Relaxed point defects in InAsSe3 (Cmc21)

Each is one defect in a periodic cell, named by the atoms that it adds and removes. Nearby atoms may have rearranged, and its site needn't be the most stable one. Unless it was free, the lattice is the bulk crystal's, which may come from another functional.

As in place of one Se atom (As11In10Se29, charge -1), relaxed in r2SCAN+rVV10:
50
Lattice="7.7103 0 -6.5971 5.7827 9.7064 0 5.7827 -9.7064 6.5971" pbc="T T T"
As 11.58 6.843 -6.391
Se 9.632 4.878 -5.356
Se 9.661 -1.588 -4.252
Se 11.554 8.133 -4.221
As 7.686 1.382 -4.119
Se 11.561 1.525 -4.131
In 11.602 -3.144 -3.075
As 5.809 2.723 -3.093
As 9.458 2.795 -3.076
As 13.377 2.885 -3.075
In 9.662 6.551 -3.095
In 13.512 6.617 -3.081
Se 9.694 -4.822 -2.046
Se 7.767 4.872 -2.028
Se 11.656 4.919 -2.026
Se 17.323 1.615 -0.957
Se 5.777 1.6 -0.885
Se 9.62 1.628 -0.898
Se 13.477 1.633 -0.931
Se 3.871 -1.518 -0.831
Se 7.725 -1.496 -0.81
Se 11.576 -1.515 -0.821
Se 15.424 -1.505 -0.803
In 9.636 -6.545 0.233
As 9.696 -2.857 0.23
As 13.528 -2.882 0.221
As 5.844 -2.846 0.207
In 3.845 3.163 0.213
In 7.693 3.166 0.245
In 11.554 3.166 0.228
As 7.748 6.862 0.199
In 13.483 -6.668 0.34
Se 11.555 -4.835 1.243
Se 9.634 4.861 1.249
Se 7.706 -4.847 1.258
Se 5.766 4.864 1.258
Se 9.65 -8.21 2.447
Se 5.787 -1.587 2.366
Se 9.637 -1.592 2.358
Se 13.473 -1.618 2.365
Se 7.712 1.534 2.476
Se 11.589 1.53 2.473
As 7.658 -6.843 3.525
In 11.568 -3.172 3.519
In 7.712 -3.132 3.542
As 9.556 2.873 3.529
Se 5.832 -4.847 4.597
Se 9.649 -4.763 4.599
Se 7.718 -8.097 5.648
Se 11.583 -1.516 5.763

In in place of one Se atom (As10In11Se29, charge +1), loosely relaxed in r2SCAN+rVV10:
50
Lattice="7.7103 0 -6.5971 5.7827 9.7064 0 5.7827 -9.7064 6.5971" pbc="T T T"
Se 9.588 4.797 -5.311
Se 9.559 -1.537 -4.272
Se 11.626 8.166 -4.298
Se 11.57 1.452 -4.039
In 7.577 0.495 -3.357
In 11.56 -2.996 -3.112
As 5.621 2.545 -3.07
In 13.516 6.52 -3.113
In 9.678 6.591 -3.083
As 9.551 2.454 -3.029
As 13.422 2.873 -3.03
Se 9.724 -4.812 -2.066
Se 11.615 4.917 -2.067
Se 7.789 4.935 -1.992
Se 7.725 -1.492 -0.909
Se 15.457 -1.466 -0.874
Se 13.467 1.642 -0.908
Se 17.353 1.685 -0.912
Se 3.81 -1.496 -0.838
Se 11.618 -1.447 -0.824
Se 5.681 1.576 -0.819
Se 9.67 1.598 -0.762
In 13.454 -6.275 -0.053
As 17.399 -2.952 0.045
As 7.708 6.767 0.077
In 9.611 -6.557 0.25
As 5.759 -2.805 0.174
As 9.762 -2.816 0.19
As 13.59 -2.772 0.163
In 7.667 3.173 0.212
In 3.776 3.153 0.282
In 11.565 3.244 0.262
Se 11.525 -4.862 1.242
Se 7.729 -4.84 1.246
Se 5.741 4.858 1.233
Se 9.598 4.936 1.246
Se 9.704 -1.573 2.312
Se 13.521 -1.601 2.326
Se 5.789 -1.524 2.302
Se 9.534 -8.304 2.503
Se 7.699 1.556 2.489
Se 11.576 1.554 2.471
In 7.768 -3.061 3.447
As 7.614 -6.896 3.529
In 11.626 -3.202 3.478
As 9.515 2.943 3.515
Se 5.822 -4.732 4.409
Se 9.696 -4.77 4.619
Se 7.616 -8.075 5.741
Se 11.54 -1.544 5.694

In in place of one Se atom (As10In11Se29, charge +3), loosely relaxed in r2SCAN+rVV10:
50
Lattice="7.7103 0 -6.5971 5.7827 9.7064 0 5.7827 -9.7064 6.5971" pbc="T T T"
Se 9.606 4.844 -5.321
Se 11.571 8.048 -4.358
Se 9.534 -1.596 -4.238
Se 11.603 1.511 -4.026
In 13.507 6.414 -3.186
In 11.511 -3.072 -3.123
In 7.736 0.463 -3.146
In 9.579 6.664 -3.137
As 13.544 2.794 -3.003
As 5.504 2.946 -2.974
As 9.892 2.953 -2.945
Se 11.457 4.731 -2.069
Se 9.674 -4.877 -2.03
Se 7.74 5.011 -2.01
Se 7.645 -1.622 -1.002
Se 3.794 -1.474 -0.871
Se 11.592 -1.478 -0.874
Se 15.474 -1.481 -0.936
Se 5.727 1.629 -0.911
Se 9.69 1.618 -0.874
Se 13.491 1.577 -0.876
Se 17.389 1.653 -0.838
In 13.465 -6.283 0
As 17.383 -2.884 0.093
As 13.559 -2.739 0.134
As 7.669 6.774 0.057
As 9.763 -2.893 0.159
As 5.644 -2.818 0.15
In 7.712 3.115 0.231
In 9.63 -6.613 0.291
In 3.788 3.133 0.322
In 11.612 3.153 0.37
Se 7.742 -4.882 1.248
Se 11.515 -4.785 1.216
Se 5.772 4.814 1.206
Se 9.606 4.842 1.249
Se 5.701 -1.543 2.224
Se 9.634 -1.564 2.259
Se 13.496 -1.495 2.254
Se 7.728 1.476 2.52
Se 11.563 1.496 2.543
Se 9.609 -8.193 2.588
In 11.591 -3.06 3.428
In 7.693 -3.032 3.351
As 7.589 -6.856 3.58
As 9.553 2.869 3.563
Se 5.845 -4.762 4.418
Se 9.769 -4.936 4.525
Se 11.555 -1.511 5.7
Se 7.634 -8.056 5.787

In in place of one Se atom (As10In11Se29, charge +5), loosely relaxed in r2SCAN+rVV10:
50
Lattice="7.7103 0 -6.5971 5.7827 9.7064 0 5.7827 -9.7064 6.5971" pbc="T T T"
Se 9.586 4.86 -5.303
Se 11.555 8.062 -4.307
Se 9.372 -1.398 -4.14
Se 11.643 1.523 -4.09
In 13.484 6.35 -3.24
In 9.545 6.743 -3.153
As 13.602 2.752 -3.062
As 5.464 3.066 -3.105
In 11.416 -2.964 -3.03
As 9.987 3.018 -3.047
In 8.028 0.102 -2.344
Se 9.707 -4.85 -2.073
Se 11.425 4.703 -2.059
Se 7.689 5.141 -1.931
Se 5.937 1.524 -1.198
Se 15.472 -1.452 -0.952
Se 9.765 1.592 -0.954
Se 7.557 -1.962 -0.86
Se 13.486 1.584 -0.921
Se 3.722 -1.486 -0.839
Se 11.602 -1.446 -0.796
Se 17.433 1.7 -0.849
In 13.524 -6.263 -0.065
As 7.566 6.771 -0.004
As 17.322 -2.794 0.128
As 13.564 -2.701 0.149
As 5.396 -2.954 0.228
As 9.837 -2.968 0.208
In 7.744 3.044 0.208
In 9.635 -6.622 0.251
In 3.752 3.201 0.28
In 11.703 3.191 0.411
Se 5.791 4.752 1.122
Se 7.795 -4.865 1.247
Se 11.537 -4.76 1.214
Se 9.6 4.785 1.252
Se 5.562 -1.571 2.222
Se 9.596 -1.559 2.244
Se 13.473 -1.435 2.244
Se 9.632 -8.172 2.518
Se 7.753 1.44 2.495
Se 11.581 1.489 2.528
In 7.625 -2.985 3.316
In 11.55 -2.971 3.407
As 7.629 -6.83 3.527
As 9.597 2.88 3.531
Se 5.826 -4.737 4.37
Se 9.776 -4.962 4.507
Se 7.714 -8.064 5.734
Se 11.523 -1.48 5.703

In in place of one Se atom (As10In11Se29, charge -1), relaxed in r2SCAN+rVV10:
50
Lattice="7.7103 0 -6.5971 5.7827 9.7064 0 5.7827 -9.7064 6.5971" pbc="T T T"
Se 9.631 4.93 -5.348
Se 9.646 -1.501 -4.256
Se 11.673 8.317 -4.274
In 7.514 0.906 -4.078
Se 11.554 1.481 -4.065
In 11.632 -3.111 -3.092
As 13.422 2.956 -3.069
In 9.676 6.579 -3.067
In 13.524 6.696 -3.088
As 9.539 2.407 -3.007
As 5.585 2.54 -3.033
Se 9.687 -4.818 -2.08
Se 11.657 5.011 -2.057
Se 7.771 4.932 -2.014
Se 17.239 1.597 -1.062
Se 15.418 -1.541 -0.862
Se 13.452 1.687 -0.93
Se 3.85 -1.477 -0.837
Se 7.717 -1.454 -0.808
Se 11.607 -1.528 -0.826
Se 5.683 1.605 -0.783
Se 9.655 1.605 -0.74
As 17.349 -2.949 0.106
As 7.727 6.867 0.12
In 9.641 -6.551 0.223
As 9.792 -2.886 0.241
As 13.583 -2.93 0.186
As 5.867 -2.778 0.18
In 7.65 3.246 0.189
In 3.763 3.172 0.264
In 11.553 3.248 0.262
In 13.445 -6.843 0.387
Se 7.719 -4.82 1.237
Se 11.529 -4.835 1.234
Se 9.607 4.917 1.24
Se 5.728 4.908 1.271
Se 13.533 -1.629 2.329
Se 9.539 -8.289 2.424
Se 5.813 -1.56 2.368
Se 9.669 -1.629 2.356
Se 7.633 1.606 2.426
Se 11.566 1.536 2.456
As 7.6 -6.903 3.504
In 7.704 -3.184 3.501
In 11.62 -3.179 3.51
As 9.506 2.929 3.502
Se 5.816 -4.874 4.613
Se 9.688 -4.732 4.67
Se 7.729 -8.14 5.588
Se 11.581 -1.513 5.708

In in place of one Se atom (As10In11Se29, charge -3), loosely relaxed in r2SCAN+rVV10:
50
Lattice="7.7103 0 -6.5971 5.7827 9.7064 0 5.7827 -9.7064 6.5971" pbc="T T T"
Se 9.622 4.912 -5.372
Se 9.675 -1.543 -4.23
In 7.614 0.825 -4.249
Se 11.604 8.274 -4.186
Se 11.534 1.547 -4.057
In 11.625 -3.142 -3.106
As 5.663 2.524 -3.081
As 9.467 2.615 -3.057
As 13.387 2.964 -3.066
In 9.696 6.627 -3.109
In 13.501 6.667 -3.071
Se 9.685 -4.807 -2.052
Se 7.799 4.939 -2.027
Se 11.669 4.929 -2.029
Se 17.291 1.601 -1.059
Se 13.489 1.647 -0.941
Se 3.865 -1.46 -0.782
Se 7.686 -1.472 -0.809
Se 11.584 -1.516 -0.822
Se 15.399 -1.531 -0.825
Se 5.709 1.617 -0.815
Se 9.632 1.649 -0.824
As 7.753 6.889 0.142
In 9.666 -6.567 0.209
As 17.296 -2.951 0.184
As 13.501 -2.87 0.213
As 5.875 -2.8 0.186
In 3.765 3.145 0.238
In 11.57 3.215 0.222
In 7.66 3.252 0.187
As 9.778 -2.918 0.29
In 13.496 -6.79 0.419
Se 11.509 -4.791 1.237
Se 9.633 4.887 1.223
Se 7.745 -4.843 1.254
Se 5.723 4.909 1.274
Se 13.441 -1.575 2.346
Se 9.562 -8.298 2.399
Se 5.823 -1.574 2.378
Se 9.632 -1.61 2.381
Se 7.648 1.592 2.399
Se 11.556 1.529 2.451
As 7.635 -6.937 3.485
In 7.699 -3.196 3.537
As 9.512 2.9 3.483
In 11.596 -3.167 3.553
Se 5.796 -4.849 4.597
Se 9.67 -4.716 4.697
Se 7.735 -8.192 5.563
Se 11.607 -1.514 5.741

In in place of one Se atom (As10In11Se29, charge +2, atomic moments summing to 0.6 μB), loosely relaxed in r2SCAN+rVV10:
50
Lattice="7.7103 0 -6.5971 5.7827 9.7064 0 5.7827 -9.7064 6.5971" pbc="T T T"
Se 9.586 4.794 -5.307
Se 11.583 8.083 -4.356
Se 9.533 -1.569 -4.244
Se 11.588 1.474 -4.024
In 7.653 0.504 -3.281
In 11.541 -3.026 -3.121
In 13.5 6.462 -3.113
In 9.644 6.593 -3.107
As 9.675 2.665 -3.012
As 5.531 2.822 -2.998
As 13.47 2.84 -3.012
Se 11.558 4.844 -2.075
Se 9.715 -4.833 -2.045
Se 7.763 4.967 -1.992
Se 3.808 -1.501 -0.859
Se 7.69 -1.536 -0.946
Se 15.471 -1.487 -0.911
Se 5.705 1.611 -0.877
Se 13.483 1.614 -0.889
Se 17.366 1.671 -0.88
Se 11.612 -1.466 -0.846
Se 9.675 1.608 -0.806
In 13.455 -6.287 -0.023
As 17.404 -2.915 0.083
As 5.715 -2.821 0.149
As 7.695 6.762 0.077
As 9.765 -2.851 0.17
As 13.581 -2.764 0.15
In 7.687 3.148 0.23
In 9.62 -6.578 0.268
In 3.783 3.141 0.321
In 11.586 3.21 0.292
Se 7.734 -4.861 1.248
Se 11.52 -4.814 1.223
Se 5.759 4.836 1.232
Se 9.599 4.902 1.241
Se 9.667 -1.577 2.297
Se 13.53 -1.559 2.293
Se 5.746 -1.536 2.263
Se 7.707 1.522 2.508
Se 11.563 1.535 2.495
Se 9.58 -8.216 2.555
In 7.724 -3.048 3.391
In 11.615 -3.124 3.451
As 9.531 2.906 3.534
As 7.582 -6.859 3.553
Se 5.844 -4.753 4.42
Se 9.765 -4.912 4.548
Se 11.547 -1.538 5.695
Se 7.626 -8.058 5.759

In in place of one Se atom (As10In11Se29, charge -2, atomic moments summing to 0.6 μB), loosely relaxed in r2SCAN+rVV10:
50
Lattice="7.7103 0 -6.5971 5.7827 9.7064 0 5.7827 -9.7064 6.5971" pbc="T T T"
Se 9.636 4.921 -5.363
Se 9.647 -1.521 -4.238
Se 11.614 8.252 -4.231
In 7.595 0.864 -4.148
Se 11.56 1.521 -4.066
In 11.629 -3.131 -3.099
As 5.641 2.514 -3.069
As 13.405 2.964 -3.07
In 9.687 6.606 -3.092
In 13.509 6.668 -3.072
As 9.523 2.537 -3.038
Se 9.69 -4.805 -2.065
Se 7.784 4.938 -2.029
Se 11.664 4.953 -2.038
Se 17.272 1.602 -1.056
Se 13.469 1.673 -0.936
Se 3.858 -1.471 -0.815
Se 7.691 -1.47 -0.816
Se 11.594 -1.52 -0.829
Se 15.402 -1.533 -0.837
Se 5.707 1.613 -0.801
Se 9.649 1.637 -0.791
As 17.306 -2.961 0.15
As 7.736 6.884 0.133
In 9.656 -6.563 0.213
As 13.52 -2.886 0.199
As 5.866 -2.789 0.181
In 3.774 3.161 0.241
In 11.563 3.237 0.245
In 7.661 3.251 0.19
As 9.784 -2.914 0.273
In 13.471 -6.793 0.41
Se 7.739 -4.834 1.248
Se 11.506 -4.802 1.237
Se 9.618 4.901 1.235
Se 5.729 4.907 1.27
Se 13.478 -1.604 2.345
Se 9.551 -8.294 2.411
Se 5.812 -1.567 2.371
Se 9.638 -1.622 2.37
Se 7.65 1.597 2.412
Se 11.56 1.533 2.45
As 7.619 -6.92 3.497
In 7.696 -3.186 3.523
In 11.596 -3.17 3.539
As 9.514 2.906 3.492
Se 5.81 -4.854 4.604
Se 9.672 -4.732 4.668
Se 7.735 -8.16 5.581
Se 11.596 -1.515 5.732

In in place of one As atom (As9In11Se30, charge -2), loosely relaxed in r2SCAN+rVV10:
50
Lattice="7.7103 0 -6.5971 5.7827 9.7064 0 5.7827 -9.7064 6.5971" pbc="T T T"
Se 9.639 4.849 -5.305
Se 9.633 -1.616 -4.256
Se 11.579 8.12 -4.255
Se 11.572 1.515 -4.115
Se 7.785 1.475 -4.011
In 11.578 -3.173 -3.102
As 5.729 2.808 -3.1
As 13.415 2.858 -3.062
In 9.661 6.603 -3.075
In 13.5 6.571 -3.075
As 9.573 2.894 -3.034
Se 9.677 -4.856 -2.031
Se 7.79 4.863 -2.031
Se 11.615 4.891 -2.01
Se 11.395 -1.492 -0.95
Se 15.63 -1.481 -0.928
Se 5.746 1.611 -0.919
Se 9.626 1.626 -0.866
Se 13.492 1.597 -0.889
Se 17.347 1.581 -0.939
Se 3.858 -1.518 -0.787
Se 7.644 -1.516 -0.835
Se 5.829 8.183 -0.81
In 13.528 -2.892 0.149
As 5.81 -2.855 0.217
As 9.714 -2.833 0.175
As 17.356 -2.835 0.181
In 7.685 3.138 0.243
In 3.822 3.162 0.226
As 7.738 6.849 0.204
In 9.657 -6.579 0.268
In 13.465 -6.611 0.304
In 11.564 3.128 0.268
Se 11.563 -4.808 1.241
Se 7.694 -4.905 1.269
Se 5.785 4.791 1.286
Se 9.639 4.819 1.281
Se 9.642 -1.559 2.31
Se 9.845 -8.251 2.403
Se 5.78 -1.59 2.363
Se 13.5 -1.594 2.481
Se 7.655 1.502 2.5
Se 11.534 1.463 2.514
In 7.768 -3.124 3.48
In 11.581 -3.111 3.515
As 9.581 2.784 3.532
As 7.512 -6.864 3.553
Se 9.706 -4.84 4.549
Se 5.884 -4.749 4.695
Se 7.674 -8.081 5.659

In in place of one As atom (As9In11Se30, charge -1, atomic moments summing to 0.6 μB), loosely relaxed in r2SCAN+rVV10:
50
Lattice="7.7103 0 -6.5971 5.7827 9.7064 0 5.7827 -9.7064 6.5971" pbc="T T T"
As 11.593 6.888 -6.403
Se 9.613 4.841 -5.323
Se 9.631 -1.609 -4.27
Se 11.558 8.118 -4.238
Se 7.735 1.469 -4.051
Se 11.575 1.517 -4.099
In 11.571 -3.16 -3.115
As 5.711 2.847 -3.059
In 9.649 6.573 -3.071
In 13.504 6.567 -3.093
As 9.544 2.868 -3.041
As 13.415 2.86 -3.048
Se 9.686 -4.859 -2.039
Se 7.773 4.845 -2.022
Se 11.622 4.874 -2.023
Se 11.435 -1.497 -0.946
Se 15.602 -1.491 -0.932
Se 5.751 1.614 -0.905
Se 9.621 1.626 -0.881
Se 13.493 1.596 -0.893
Se 17.343 1.592 -0.92
Se 3.877 -1.533 -0.801
Se 7.689 -1.525 -0.839
In 9.647 -6.56 0.242
As 5.823 -2.862 0.223
In 13.53 -2.868 0.156
As 9.691 -2.835 0.162
In 7.69 3.14 0.248
As 7.737 6.844 0.2
In 13.482 -6.63 0.283
In 11.571 3.132 0.262
In 3.829 3.16 0.252
Se 11.587 -4.848 1.243
Se 7.706 -4.892 1.271
Se 5.784 4.808 1.28
Se 9.643 4.826 1.27
Se 9.659 -1.586 2.302
Se 5.783 -1.596 2.36
Se 9.698 -8.194 2.475
Se 13.494 -1.618 2.484
Se 7.708 1.508 2.5
Se 11.569 1.494 2.508
In 7.76 -3.126 3.472
In 11.583 -3.133 3.517
As 9.567 2.834 3.543
As 7.605 -6.85 3.554
Se 9.705 -4.839 4.561
Se 5.861 -4.76 4.656
Se 7.704 -8.104 5.676
Se 11.589 -1.519 5.79
